Relaxed point defects in Li3Al3SiTe4Se4 (P2)

Each is one defect in a periodic cell, named by the atoms that it adds and removes. Nearby atoms may have rearranged, and its site needn't be the most stable one. Unless it was free, the lattice is the bulk crystal's, which may come from another functional.

Al in place of one Li atom (Al13Li11Se16Si4Te16, charge +1, atomic moments summing to 0.4 μB), relaxed in r2SCAN+rVV10:
60
Lattice="0.082 10.6853 6.2635 -0.082 10.6853 -6.2635 -11.9422 0 6.2712" pbc="T T T"
Se -1.509 9.564 -4.428
Al -3.067 10.832 -3.116
Se -4.604 9.507 -1.812
Te -1.528 12.292 -1.593
Te -1.441 6.796 -1.487
Se -4.444 14.674 -1.39
Si -3.006 2.825 -0.003
Al -0.004 5.264 0.035
Li -9.029 8.349 -0.019
Li -3.006 8.482 -0.002
Li -6.021 10.705 -0.025
Si -3.006 13.554 -0.004
Li -11.997 10.744 0.063
Al -0.102 16.077 0.112
Se -7.412 14.712 1.235
Se -1.534 3.959 1.341
Se -1.569 14.674 1.385
Te -4.568 6.795 1.484
Te -4.468 17.484 1.521
Te -4.506 1.609 1.602
Te -10.53 6.767 1.62
Te -4.482 12.29 1.586
Se -7.524 9.571 1.738
Te -10.488 12.424 1.664
Se -1.407 9.507 1.806
Al -5.987 18.928 3.027
Li -8.976 5.079 3.134
Li -2.969 5.174 3.08
Al -6.006 8.267 3.074
Al -2.943 10.832 3.111
Al -8.977 10.871 3.134
Al -8.975 15.521 3.133
Al -11.946 8.266 3.193
Li -2.958 15.862 3.18
Se -4.502 9.565 4.423
Se -10.429 9.57 4.529
Te -7.426 1.672 4.626
Te -7.423 6.77 4.648
Te -7.463 12.424 4.601
Te -7.459 17.337 4.562
Te -1.46 6.8 4.737
Te -1.422 12.296 4.656
Se -4.395 14.646 4.916
Se -10.413 4.003 4.957
Se -10.539 14.715 5.032
Al -5.829 5.392 6.147
Si -8.913 2.866 6.247
Li -5.956 10.745 6.201
Al -5.924 15.95 6.225
Li -8.927 8.35 6.287
Li -2.924 8.557 6.262
Li -11.933 10.707 6.29
Si -8.957 13.55 6.282
Se -7.459 14.69 7.573
Te -10.447 12.361 7.904
Te -10.411 6.65 7.968
Se -7.431 9.572 8.006
Al -8.895 10.874 9.394
Al -11.883 8.243 9.502
Se -10.356 9.571 10.786

Si in place of one Se atom (Al12Li12Se15Si5Te16, charge -2), loosely relaxed in r2SCAN+rVV10:
60
Lattice="0.082 10.6853 6.2635 -0.082 10.6853 -6.2635 -11.9422 0 6.2712" pbc="T T T"
Se -1.635 9.64 -4.461
Al -0.104 8.298 -3.182
Al -3.383 10.66 -3.072
Te -1.761 12.358 -1.826
Te -1.446 6.727 -1.627
Se -4.458 9.255 -1.483
Se -4.545 14.793 -1.35
Li -5.994 10.73 -0.061
Li -0.06 10.886 -0.118
Si -3.074 13.592 -0.079
Li -8.999 8.407 -0.045
Al -5.993 16.116 0.059
Li -2.867 8.197 0.161
Si -2.988 2.712 0.295
Se -1.515 14.665 1.209
Se -1.339 4.161 1.338
Se -7.522 14.789 1.384
Te -4.544 6.614 1.607
Te -10.552 6.799 1.558
Te -10.51 12.375 1.594
Te -4.494 12.37 1.594
Se -7.464 9.566 1.745
Se -1.401 9.606 1.73
Te -4.424 17.348 1.703
Al -5.938 8.222 3.049
Li -2.82 5.087 3.14
Li -8.936 5.167 3.14
Al -8.996 10.878 3.072
Al -2.869 10.943 3.094
Li -9.046 15.86 3.13
Li -2.93 15.53 3.237
Al -5.943 18.887 3.243
Se -4.354 9.496 4.325
Se -10.513 9.603 4.426
Te -7.487 12.353 4.604
Te -1.402 12.455 4.585
Te -7.448 1.775 4.696
Te -7.407 6.876 4.721
Te -1.365 6.859 4.669
Te -7.437 17.349 4.738
Se -10.468 14.65 4.912
Se -10.363 4.112 4.969
Se -4.392 14.552 5.046
Li -6.119 10.346 5.824
Li -8.784 8.743 6.246
Li 0.009 10.804 6.214
Al -5.921 15.885 6.233
Al -11.938 16.039 6.219
Si -8.907 2.964 6.305
Al -11.834 5.466 6.305
Li -2.999 8.432 6.332
Si -8.979 13.534 6.276
Se -7.486 14.654 7.594
Te -10.31 6.994 7.804
Te -10.445 12.362 7.918
Te -5.181 11.552 7.995
Si -7.109 9.712 8.132
Al -11.821 8.362 9.404
Al -8.787 10.877 9.407
Se -10.37 9.648 10.801

Si in place of one Te atom (Al12Li12Se16Si5Te15, charge -2), relaxed in r2SCAN+rVV10:
60
Lattice="0.082 10.6853 6.2635 -0.082 10.6853 -6.2635 -11.9422 0 6.2712" pbc="T T T"
Se -1.546 9.529 -4.495
Al -3.032 10.834 -3.149
Se -4.539 9.535 -1.791
Te -1.488 12.34 -1.662
Te -1.476 6.757 -1.565
Se -4.454 14.695 -1.334
Si -3.019 2.873 -0.008
Li -2.996 8.406 -0.003
Li -8.994 8.498 0.034
Li -6.066 10.725 -0.041
Si -2.975 13.542 -0.026
Al -6.024 15.969 0.01
Li -11.85 10.897 0.178
Si -9.216 13.364 0.232
Se -1.553 4.022 1.304
Se -7.474 14.624 1.29
Se -1.499 14.672 1.322
Te -4.499 1.642 1.621
Te -10.509 6.778 1.599
Te -4.555 6.777 1.556
Te -4.464 12.306 1.582
Te -4.502 17.444 1.554
Si -10.629 12.507 1.726
Se -1.439 9.538 1.784
Se -7.481 9.637 1.8
Al -9.164 11.101 2.938
Li -9.034 15.548 3.006
Li -2.965 5.132 3.111
Al -6.017 8.291 3.106
Al -2.941 10.849 3.126
Li -2.955 15.792 3.137
Al -5.969 18.896 3.13
Li -8.985 5.072 3.193
Al -11.965 8.272 3.163
Se -10.448 9.573 4.449
Se -4.45 9.543 4.462
Te -7.482 1.673 4.666
Te -7.401 6.766 4.689
Te -1.376 6.75 4.686
Te -7.47 12.269 4.688
Te -1.436 12.308 4.674
Te -7.471 17.415 4.65
Se -4.441 14.673 4.926
Se -10.391 3.993 4.975
Se -10.428 14.66 4.988
Li -8.956 8.436 6.22
Li -2.9 8.416 6.247
Li -11.898 10.692 6.223
Al -5.963 16.015 6.241
Al -11.9 5.279 6.252
Li -5.936 10.689 6.275
Si -8.913 13.522 6.279
Al -11.906 16.017 6.299
Se -7.449 14.698 7.601
Te -10.429 6.752 7.838
Te -10.408 12.3 7.894
Se -7.393 9.512 8.052
Al -11.852 8.243 9.406
Al -8.844 10.859 9.434
Se -10.407 9.587 10.761

Si in place of one Li atom (Al12Li11Se16Si5Te16, charge +3), relaxed in r2SCAN+rVV10:
60
Lattice="0.082 10.6853 6.2635 -0.082 10.6853 -6.2635 -11.9422 0 6.2712" pbc="T T T"
Se -1.364 9.607 -4.716
Al -3.011 10.991 -3.152
Se -4.444 9.585 -1.876
Te -1.495 6.852 -1.645
Te -1.475 12.37 -1.598
Te -1.588 17.347 -1.523
Se -4.551 14.601 -1.248
Si -0.001 0.187 0
Al 0 5.467 0
Li -3.025 8.434 -0.01
Li -5.902 10.737 0.021
Li 0 10.684 0.001
Al -6.055 16 0.025
Al 0 15.954 -0.001
Si -2.985 2.976 0.083
Li -8.929 8.361 0.068
Si -2.999 13.544 0.054
Se -1.446 4.059 1.345
Se -7.615 14.673 1.369
Se -1.497 14.658 1.374
Te -4.481 1.674 1.583
Te -4.48 6.724 1.578
Te -10.558 12.296 1.571
Te -4.569 17.472 1.569
Se -7.418 9.517 1.746
Te -4.455 12.375 1.745
Se -1.473 9.545 1.807
Li -8.9 4.991 3.101
Al -11.81 8.149 3.087
Al -5.971 8.158 3.136
Al -8.91 10.714 3.131
Al -3.033 10.715 3.14
Li -2.97 15.865 3.079
Al -5.972 18.974 3.136
Li -3.044 4.99 3.17
Al -0.133 8.149 3.184
Li -8.974 15.866 3.192
Se -10.47 9.545 4.464
Se -4.525 9.518 4.526
Te -7.489 12.373 4.526
Te -7.462 1.672 4.69
Te -7.463 6.724 4.693
Te -1.386 12.295 4.701
Te -7.375 17.472 4.703
Se -10.496 4.059 4.927
Se -10.446 14.656 4.896
Se -4.328 14.673 4.903
Si -8.957 2.976 6.189
Li -3.015 8.36 6.203
Si -8.943 13.545 6.216
Al -5.889 16 6.247
Li -8.917 8.435 6.281
Li -6.04 10.738 6.252
Se -7.392 14.601 7.521
Te -10.356 17.348 7.794
Te -10.447 6.853 7.916
Te -10.466 12.37 7.87
Se -7.499 9.585 8.147
Al -8.931 10.991 9.423
Se -10.579 9.607 10.987

One interstitial Li atom (Al24Li25Se32Si8Te32, charge +1), relaxed in r2SCAN+rVV10:
121
Lattice="12.0242 -10.6853 -0.0077 -12.0242 -10.6853 0.0077 -0.164 -10.6853 -12.527" pbc="T T T"
Si -3.168 -29.19 -12.523
Al -0.161 -26.735 -12.521
Li -9.184 -23.605 -12.516
Li -3.175 -23.649 -12.51
Li 2.861 -23.649 -12.526
Li 8.844 -23.622 -12.526
Li -0.112 -21.435 -12.46
Si -3.189 -18.472 -12.479
Al -6.177 -16.043 -12.51
Al -0.192 -15.988 -12.5
Se -1.671 -28.071 -11.197
Se -7.685 -17.383 -11.193
Se -1.655 -17.376 -11.184
Se 4.314 -17.387 -11.234
Te 1.342 -25.296 -10.957
Te -4.673 -25.319 -10.936
Te -10.666 -19.726 -10.908
Te -4.662 -19.723 -10.886
Te 1.358 -19.728 -10.918
Te 7.365 -19.714 -10.905
Te -4.674 -14.612 -10.945
Te 1.344 -14.597 -10.947
Se 4.394 -22.502 -10.756
Se -7.627 -22.508 -10.743
Se -1.637 -22.525 -10.727
Se -1.631 -11.812 -10.742
Al -6.134 -23.831 -9.391
Al -0.11 -23.82 -9.393
Al 5.889 -23.818 -9.398
Al -9.14 -21.212 -9.406
Al -3.128 -21.212 -9.377
Al 2.897 -21.209 -9.398
Al 8.881 -21.212 -9.399
Li -9.138 -16.279 -9.398
Li -3.131 -16.279 -9.383
Li 2.876 -16.303 -9.402
Li 8.902 -16.303 -9.396
Al -0.135 -13.134 -9.396
Se 1.393 -11.839 -8.064
Se -4.641 -22.507 -8.039
Se 1.385 -22.496 -8.048
Se -4.64 -11.817 -8.032
Te -7.605 -19.721 -7.898
Te -1.602 -19.722 -7.878
Te 4.414 -19.709 -7.895
Te 4.427 -14.634 -7.854
Te -1.607 -9.042 -7.871
Te -1.593 -25.281 -7.842
Te -7.597 -14.612 -7.835
Te -1.587 -14.61 -7.833
Se -10.615 -17.377 -7.597
Se -4.585 -17.381 -7.588
Se 1.424 -17.383 -7.592
Se 7.464 -17.387 -7.564
Al -0.056 -26.674 -6.292
Li -3.087 -23.605 -6.265
Li 2.935 -23.62 -6.271
Li -6.091 -21.334 -6.26
Li -0.078 -21.336 -6.261
Li 5.93 -21.318 -6.261
Si -9.08 -18.473 -6.303
Si -3.087 -18.498 -6.258
Si 2.921 -18.502 -6.268
Al 5.918 -16.051 -6.264
Al -6.092 -16.042 -6.269
Al -0.085 -16.049 -6.267
Li -3.106 -12.964 -6.263
Li 2.93 -12.963 -6.279
Li -0.135 -10.753 -6.332
Si 8.935 -18.531 -6.247
Se -7.611 -17.386 -4.939
Se -1.593 -17.376 -4.933
Se 4.42 -17.388 -4.936
Se -1.623 -6.58 -4.94
Te 1.496 -9.189 -4.765
Te -10.593 -14.612 -4.67
Te -4.6 -14.627 -4.681
Te 1.423 -14.619 -4.7
Te 7.416 -14.587 -4.724
Te -4.57 -19.725 -4.641
Te 1.441 -19.723 -4.645
Te -4.573 -9.021 -4.596
Se -1.542 -22.506 -4.482
Se -7.554 -11.815 -4.483
Se -1.545 -11.842 -4.482
Se 4.482 -11.846 -4.496
Al -0.041 -23.808 -3.132
Al -3.046 -21.207 -3.128
Al 2.965 -21.208 -3.135
Li -3.045 -16.289 -3.126
Li 2.964 -16.288 -3.135
Al -0.041 -13.165 -3.131
Al -6.062 -13.138 -3.137
Al 5.981 -13.139 -3.124
Al -3.075 -10.585 -3.144
Al 2.993 -10.585 -3.119
Li -0.039 -7.584 -3.133
Li -3.137 -5.53 -3.123
Li 3.055 -5.528 -3.141
Se -10.564 -11.822 -1.774
Se -4.562 -11.845 -1.766
Se 1.463 -11.842 -1.78
Se 7.474 -11.816 -1.78
Te 4.491 -9.022 -1.665
Te -1.52 -19.722 -1.619
Te -1.505 -14.62 -1.562
Te 4.52 -14.627 -1.579
Te -7.535 -9.039 -1.615
Te -1.514 -3.928 -1.59
Te -7.5 -14.587 -1.54
Te -1.579 -9.188 -1.5
Se -4.502 -17.388 -1.326
Se 1.511 -17.376 -1.329
Se -4.496 -6.7 -1.316
Se 1.542 -6.58 -1.323
Li -0.004 -21.337 -0.002
Si 3.006 -18.497 -0.006
Li -6.016 -10.648 0.004
Li 6.011 -10.635 -0.01
Si 3.006 -7.847 -0.022
Al 6.024 -5.365 -0.006

Al in place of one Si atom (Al25Li24Se32Si7Te32, charge -1), relaxed in r2SCAN+rVV10:
120
Lattice="12.0242 -10.6853 -0.0077 -12.0242 -10.6853 0.0077 -0.164 -10.6853 -12.527" pbc="T T T"
Li -9.183 -23.581 -12.52
Li -3.192 -23.604 -12.508
Li -12.16 -21.338 -12.481
Li 5.847 -21.347 -12.526
Si -3.17 -18.493 -12.521
Al -0.167 -16.034 -12.518
Al -6.178 -16.04 -12.449
Se -1.69 -28.027 -11.231
Se -1.666 -17.378 -11.191
Se 4.335 -17.366 -11.208
Se -7.61 -17.347 -11.122
Te 1.318 -25.309 -10.972
Te 1.335 -14.596 -10.959
Te -4.639 -14.55 -10.961
Te -4.687 -25.293 -10.944
Te -4.652 -19.741 -10.918
Te 1.368 -19.734 -10.913
Te 7.378 -19.729 -10.92
Te -10.719 -19.75 -10.843
Se -7.644 -22.488 -10.721
Se -1.624 -22.503 -10.745
Se 4.39 -22.514 -10.745
Se -1.634 -11.842 -10.728
Al -6.151 -23.808 -9.39
Al -0.119 -23.828 -9.407
Al 5.912 -23.808 -9.39
Al -9.206 -21.208 -9.386
Al -3.129 -21.21 -9.395
Al 2.89 -21.219 -9.395
Al 8.902 -21.207 -9.398
Li -9.112 -16.283 -9.418
Li -3.147 -16.271 -9.408
Li 2.877 -16.268 -9.401
Li 8.895 -16.284 -9.405
Al -0.128 -13.143 -9.375
Se -4.63 -22.509 -8.04
Se 1.377 -22.509 -8.049
Se 1.381 -11.875 -8.006
Se -4.631 -11.793 -8.019
Te -7.642 -19.753 -7.865
Te -1.607 -19.725 -7.879
Te 4.41 -19.716 -7.898
Te -1.596 -9.011 -7.902
Te -1.581 -25.298 -7.835
Te -7.577 -14.604 -7.834
Te -1.594 -14.629 -7.834
Te 4.427 -14.613 -7.836
Se -10.581 -17.363 -7.581
Se -4.586 -17.382 -7.592
Se 1.428 -17.369 -7.594
Se 7.44 -17.377 -7.59
Li -3.089 -23.631 -6.262
Li 2.917 -23.646 -6.283
Li -6.097 -21.341 -6.26
Li -0.08 -21.343 -6.264
Li 5.921 -21.324 -6.251
Si -9.099 -18.501 -6.253
Si -3.087 -18.494 -6.262
Si 2.922 -18.501 -6.27
Si 8.935 -18.513 -6.27
Al -6.094 -16.045 -6.262
Al -0.083 -16.043 -6.261
Al 5.925 -16.047 -6.266
Li -3.089 -12.949 -6.261
Li -0.077 -10.636 -6.282
Al -0.08 -5.363 -6.264
Li 2.93 -12.957 -6.247
Se -7.605 -17.371 -4.928
Se -1.589 -17.382 -4.93
Se 4.402 -17.363 -4.942
Se -1.594 -6.694 -4.94
Te 1.465 -19.755 -4.658
Te -10.605 -14.615 -4.686
Te -4.584 -14.631 -4.689
Te 1.398 -14.601 -4.689
Te 7.426 -14.612 -4.695
Te -4.568 -19.726 -4.645
Te -4.582 -9.016 -4.624
Te 1.44 -9.034 -4.635
Se -1.547 -22.511 -4.483
Se -7.559 -11.878 -4.517
Se -1.547 -11.791 -4.505
Se 4.471 -11.822 -4.481
Al -0.026 -23.81 -3.132
Al -3.047 -21.211 -3.128
Al 3.029 -21.21 -3.137
Li -3.029 -16.272 -3.116
Li 2.933 -16.278 -3.107
Al -6.05 -13.144 -3.146
Al -0.066 -13.121 -3.141
Al 5.966 -13.142 -3.123
Al -3.056 -10.521 -3.132
Al 2.957 -10.533 -3.135
Li -3.048 -5.598 -3.128
Li 2.97 -5.584 -3.13
Se -10.556 -11.805 -1.793
Se -4.543 -11.842 -1.794
Se 1.457 -11.828 -1.786
Se 7.472 -11.818 -1.785
Te -7.481 -9.064 -1.676
Te -1.523 -19.742 -1.606
Te -7.515 -14.596 -1.563
Te 4.528 -14.623 -1.56
Te -1.539 -14.55 -1.563
Te -1.528 -9.041 -1.615
Te 4.478 -9.047 -1.619
Te -1.492 -3.924 -1.579
Se 1.433 -17.346 -1.402
Se -4.513 -17.377 -1.333
Se -4.488 -6.654 -1.294
Se 1.511 -6.68 -1.322
Al 0.001 -16.041 -0.075
Si -3.007 -18.492 -0.005
Al 3.006 -18.473 -0.003
Li 3.005 -12.968 -0.002
Li 9.039 -12.919 -0.022
Li -6.043 -10.651 -0.033
Li -0.001 -10.661 -0.006
Si 3.005 -7.81 -0.002
Al 6.013 -5.349 -0.011
